Relaxed structures from a DFT study of gaseous SiCl2(NCMe); name: (acetonitrile)dichlorosilicon

They can include metastable forms and fragments. An ion may have rearranged or come apart. Learned potentials proposed many of the starting structures.

The neutral form of SiCl2(NCMe) (2 C, 2 Cl, 3 H, 1 N and 1 Si atoms, singlet), relaxed in ωB97X-D3(BJ):
9
pbc="F F F"
Si -2.763 0.131 0.075
Cl -2.671 -0.639 2.052
Cl -2.585 2.208 0.477
C 1.82 -0.347 -0.518
C 0.397 -0.165 -0.277
N -0.718 -0.017 -0.079
H 1.965 -0.88 -1.459
H 2.252 -0.923 0.301
H 2.302 0.63 -0.572

The cation of SiCl2(NCMe) (2 C, 2 Cl, 3 H, 1 N and 1 Si atoms, charge +1, doublet), relaxed in ωB97X-D3(BJ):
9
pbc="F F F"
Si -2.494 0.201 0.23
Cl -2.859 -0.796 1.923
Cl -2.768 2.179 0.314
C 1.834 -0.334 -0.513
C 0.433 -0.133 -0.221
N -0.676 0.03 0.017
H 1.925 -0.9 -1.442
H 2.289 -0.888 0.311
H 2.315 0.642 -0.619

The anion of SiCl2(NCMe) (2 C, 2 Cl, 3 H, 1 N and 1 Si atoms, charge -1, doublet), relaxed in ωB97X-D3(BJ):
9
pbc="F F F"
Si -2.893 -0.636 -0.151
Cl -2.167 0.531 -1.883
Cl -2.4 0.853 1.407
C 0.772 -0.019 0.062
C 2.192 -0.333 0.191
N 3.312 -0.578 0.292
H 0.446 0.633 0.872
H 0.165 -0.926 0.099
H 0.571 0.476 -0.888

The neutral form of SiCl(NCMe) (2 C, 1 Cl, 3 H, 1 N and 1 Si atoms, doublet), relaxed in ωB97X-D3(BJ):
8
pbc="F F F"
Si -2.096 0.807 1.557
Cl -0.969 2.145 2.719
C 0.802 -0.588 -1.075
C 0.045 -0.633 0.201
N -0.788 0.034 0.758
H 0.671 -1.53 -1.609
H 0.468 0.246 -1.699
H 1.866 -0.481 -0.852

The cation of SiCl(NCMe) (2 C, 1 Cl, 3 H, 1 N and 1 Si atoms, charge +1, singlet), relaxed in ωB97X-D3(BJ):
8
pbc="F F F"
Si -2.193 0.631 1.939
Cl -1.203 2.197 2.728
C 0.887 -0.631 -1.121
C -0.056 -0.173 -0.124
N -0.797 0.198 0.669
H 0.455 -1.475 -1.664
H 1.099 0.191 -1.809
H 1.807 -0.939 -0.619

The anion of SiCl(NCMe) (2 C, 1 Cl, 3 H, 1 N and 1 Si atoms, charge -1, singlet), relaxed in ωB97X-D3(BJ):
8
pbc="F F F"
Si -1.917 0.959 1.283
Cl -0.704 2.261 2.603
C 0.701 -0.592 -0.998
C 0.007 -0.98 0.302
N -0.774 -0.104 0.758
H 0.567 -1.388 -1.738
H 0.341 0.368 -1.405
H 1.778 -0.524 -0.805
